Relaxed structures from a DFT study of a free-standing (110) film of 8 cation layers cut from polar orthorhombic (Pca21) Hf0.5Zr0.5O2; polar axis c, Hf and Zr in alternate planes, with 1 NH3 taken up on each face per 37 Å² cell

They can include metastable forms, forms that only their symmetry keeps from distorting, and reference structures, such as a clean host or a free molecule. Many lattices were held, and may come from another functional. Learned potentials proposed many of the starting structures, and made any amorphous part.

A film (6 H, 8 Hf, 2 N, 32 O and 8 Zr atoms), relaxed in r2SCAN+rVV10:
56
Lattice="5.0607 0 0 0 7.2744 0 0 0 32.2" pbc="T T F"
H 1.136 2.955 7.007
O 1.449 3.18 7.88
H 2.991 1.519 8.659
H 3.587 0.001 8.791
N 3.013 0.699 9.26
O 0.016 5.395 9.575
Zr 1.25 3.676 9.768
O 2.475 5.372 9.842
Hf 1.249 6.974 10.095
O 0.519 1.668 10.242
O 3.057 3.176 10.755
Hf 3.81 5.178 11.334
Zr 3.845 1.479 11.451
O 0.442 3.994 11.736
O 2.518 7.09 11.738
O 5.032 6.851 11.756
O 5.058 1.762 13.176
O 3.028 4.661 13.159
O 2.53 1.922 13.311
Zr 1.257 0.058 13.474
Hf 1.251 3.563 13.559
O 0.563 5.503 14.076
O 3.103 7.037 14.503
Hf 3.781 1.718 15
Zr 3.775 5.221 15.125
O 5.045 3.37 15.267
O 0.541 0.637 15.384
O 2.516 3.516 15.391
O 3.07 1.159 16.822
O 5.045 5.556 16.814
O 2.514 5.701 16.937
Zr 1.244 3.849 17.078
Hf 1.25 0.079 17.206
O 0.57 2.034 17.7
O 3.093 3.567 18.128
Hf 3.78 5.507 18.646
Zr 3.787 1.739 18.732
O 5.059 7.149 18.894
O 2.527 0.035 19.03
O 0.497 4.41 19.045
O 2.5 2.219 20.45
O 5.046 1.98 20.468
O 2.972 5.075 20.469
Zr 1.313 0.317 20.755
Hf 1.279 3.893 20.87
O 0.524 5.894 21.447
O 3.047 0.128 21.962
Hf 3.778 2.097 22.112
O 5.003 3.699 22.361
Zr 3.78 5.395 22.437
O 2.545 3.678 22.631
N 0.478 1.097 22.949
H 1.054 1.793 23.419
H 0.454 0.276 23.548
O 3.99 5.893 24.324
H 3.677 6.13 25.193

A film (6 H, 8 Hf, 2 N, 32 O and 8 Zr atoms), relaxed in r2SCAN+rVV10:
56
Lattice="5.0607 0 0 0 7.2744 0 0 0 32.2" pbc="T T F"
H 1.133 2.964 6.984
O 1.457 3.2 7.85
H 2.991 1.533 8.631
H 3.588 0.015 8.762
N 3.013 0.713 9.231
O 0.017 5.408 9.548
Zr 1.251 3.693 9.738
O 2.476 5.387 9.817
Hf 1.25 6.989 10.066
O 0.518 1.683 10.211
O 3.055 3.191 10.73
Hf 3.81 5.191 11.31
Zr 3.848 1.495 11.422
O 0.441 4.006 11.708
O 5.033 6.864 11.726
O 2.519 7.107 11.712
O 5.058 1.772 13.145
O 3.026 4.676 13.134
O 2.528 1.934 13.29
Zr 1.257 0.071 13.441
Hf 1.251 3.577 13.532
O 0.557 5.517 14.046
O 3.088 7.047 14.499
Hf 3.777 1.732 14.982
Zr 3.783 5.233 15.108
O 5.05 3.373 15.24
O 0.532 0.649 15.353
O 2.516 3.537 15.368
O 3.082 1.207 16.81
O 5.057 5.537 16.789
O 2.524 5.706 16.929
Hf 1.278 0.101 17.149
Zr 1.252 3.848 17.059
O 0.579 2.041 17.696
O 3.065 3.577 18.133
Hf 3.784 5.507 18.634
Zr 3.832 1.778 18.769
O 0.039 7.128 18.815
O 2.583 0.075 18.965
O 0.408 4.33 19.053
O 2.468 2.235 20.425
O 2.819 5.211 20.434
Zr 1.383 0.239 20.628
O 5.022 1.791 20.62
Hf 1.246 3.882 20.877
O 0.391 5.969 21.411
O 2.859 0.166 22.057
Hf 3.693 2.124 22.248
O 4.906 3.739 22.282
Zr 3.707 5.456 22.44
O 2.456 3.757 22.605
N 4.805 1.352 23.786
H 4.706 0.457 24.254
H 0.433 1.915 24.273
O 3.884 5.785 24.361
H 3.483 5.637 25.216

A film (6 H, 8 Hf, 2 N, 32 O and 8 Zr atoms), relaxed in r2SCAN+rVV10:
56
Lattice="5.0607 0 0 0 7.2744 0 0 0 32.3" pbc="T T F"
H 0.979 3.438 6.997
O 1.351 3.288 7.864
H 2.156 1.34 7.977
H 2.943 7.156 7.959
N 2.253 0.445 8.444
O 4.962 5.313 9.62
Zr 1.152 3.615 9.783
O 2.35 5.334 9.949
Hf 1.137 6.949 9.979
O 0.298 1.632 10.162
O 2.89 3.103 10.82
Hf 3.751 5.188 11.351
O 2.465 0.013 11.61
Zr 3.891 1.562 11.6
O 0.259 3.854 11.792
O 4.972 6.837 11.798
O 2.908 4.751 13.175
O 0.027 1.719 13.261
O 2.543 1.944 13.419
Zr 1.278 0.019 13.455
Hf 1.229 3.567 13.593
O 0.5 5.497 14.086
O 3.067 7.032 14.558
Hf 3.778 1.702 15.087
Zr 3.765 5.227 15.178
O 5.034 3.36 15.297
O 0.515 0.589 15.415
O 2.503 3.549 15.442
O 3.045 1.194 16.89
O 5.033 5.509 16.864
O 2.503 5.698 17.008
Zr 1.235 3.831 17.128
Hf 1.248 0.081 17.217
O 0.536 2.026 17.746
O 3.032 3.561 18.215
Hf 3.758 5.492 18.712
Zr 3.807 1.764 18.85
O 0.012 7.114 18.885
O 2.558 0.064 19.045
O 0.378 4.308 19.129
O 2.439 2.222 20.505
O 2.79 5.199 20.511
Zr 1.358 0.224 20.704
O 4.993 1.772 20.695
Hf 1.219 3.87 20.953
O 0.36 5.955 21.483
O 2.83 0.152 22.138
Hf 3.664 2.111 22.326
O 4.878 3.724 22.355
Zr 3.681 5.443 22.519
O 2.429 3.746 22.684
N 4.775 1.339 23.864
H 4.677 0.443 24.331
H 0.405 1.901 24.35
O 3.876 5.767 24.44
H 3.504 5.595 25.303
